Relaxed surfaces of Mg23Al30 (R-3)

Miller indices refer to the conventional cell with roughly a = 12.8 Å, c = 21.7 Å. A slab's termination, or an adsorbate's site, needn't be the most stable one. Unless it was free, the lattice is the bulk crystal's, which may come from another functional.

A (10-11) slab with H added as an adsorbate (Al60HMg46), relaxed in RPBE with the first 71 atoms held:
107
Lattice="10.4241 0 0 4.9421 20.254 0 0 0 24.2593" pbc="T T F"
Al 3.69 4.539 6.088
Al 6.199 14.599 6.099
Mg 0.231 0.165 6.203
Mg 8.05 8.69 6.534
Mg 10.511 18.767 6.513
Mg 3.086 7.24 6.733
Mg 5.568 17.29 6.725
Mg 7.695 0.935 7.05
Mg 6.019 6.18 7.126
Al 10.795 8.007 7.097
Mg 8.515 16.28 7.115
Al 13.328 18.208 7.055
Mg 10.223 11.007 7.167
Mg 2.631 2.114 7.336
Mg 11.333 4.827 7.252
Mg 13.836 14.934 7.267
Mg 5.119 12.2 7.408
Al 7.699 19.311 7.38
Al 5.277 9.176 7.458
Al 5.527 3.211 7.612
Al 8.148 3.912 7.615
Al 8.04 13.308 7.631
Al 10.657 14.022 7.608
Al 10.218 2.213 8.324
Al 8.914 6.445 8.347
Al 11.394 16.569 8.332
Al 12.709 12.367 8.372
Al 5.023 0.616 8.478
Al 7.547 10.732 8.563
Al 3.611 4.971 8.803
Al 6.116 15.097 8.809
Mg 12.636 9.568 8.897
Mg 15.011 19.694 9.099
Al 9.629 9.052 9.349
Al 12.072 19.203 9.283
Al 7.009 8.095 9.4
Al 9.471 18.227 9.363
Al 4.323 7.473 9.497
Al 6.778 17.626 9.469
Mg 11.681 6.666 9.92
Mg 14.148 16.765 9.917
Al 1.724 3.422 10.037
Al 9.497 4.357 9.971
Al 4.211 13.577 10.04
Al 11.964 14.471 9.993
Mg 7.531 1.956 10.072
Al 4.426 2.689 10.144
Mg 6.483 5.07 10.148
Mg 10.019 12.064 10.143
Mg 2.518 0.374 10.193
Mg 5.021 10.493 10.22
Al 6.934 12.822 10.171
Mg 8.971 15.202 10.16
Mg 10.345 1.574 11.539
Mg 5.347 0.003 11.616
Mg 8.883 6.997 11.611
Al 10.94 9.378 11.615
Mg 12.848 11.694 11.566
Mg 11.337 17.12 11.6
Al 13.374 19.499 11.588
Al 3.218 8.646 11.722
Mg 7.836 10.111 11.688
Al 5.673 18.744 11.719
Mg 3.685 5.402 11.84
Al 5.869 7.71 11.788
Mg 6.16 15.557 11.842
Al 8.344 17.851 11.766
Al 11.043 4.594 12.263
Al 13.53 14.696 12.29
Al 8.358 3.973 12.359
Al 10.838 14.095 12.397
Al 5.732 3.005 12.418
Al 8.239 13.117 12.481
Mg 5.299 12.648 12.664
Mg 2.723 2.502 12.873
Al 11.74 7.075 12.92
Al 14.195 17.232 12.955
Al 7.823 1.338 13.207
Al 10.351 11.461 13.28
Al 6.444 5.619 13.396
Al 5.185 9.883 13.414
Al 8.914 15.76 13.433
Al 7.595 19.958 13.379
Al 9.806 8.86 14.132
Al 12.273 19.011 14.131
Al 7.201 8.144 14.172
Al 9.65 18.305 14.153
Al 10.099 2.916 14.31
Mg 12.834 10.101 14.413
Al 12.626 13.056 14.401
Mg 15.2 20.13 14.353
Mg 4.111 7.278 14.463
Mg 6.482 17.399 14.48
Mg 5.143 1.055 14.589
Mg 9.296 5.884 14.557
Mg 11.796 16.051 14.648
Al 4.57 4.075 14.672
Mg 7.689 11.14 14.706
Al 6.989 14.111 14.712
Mg 1.879 4.868 14.956
Mg 4.337 15.053 15.038
Mg 7.316 3.394 15.219
Mg 9.81 13.57 15.24
Al 11.805 7.697 15.541
Mg 4.77 11.956 15.578
Al 14.112 17.737 15.661
H 11.32 6.226 16.263
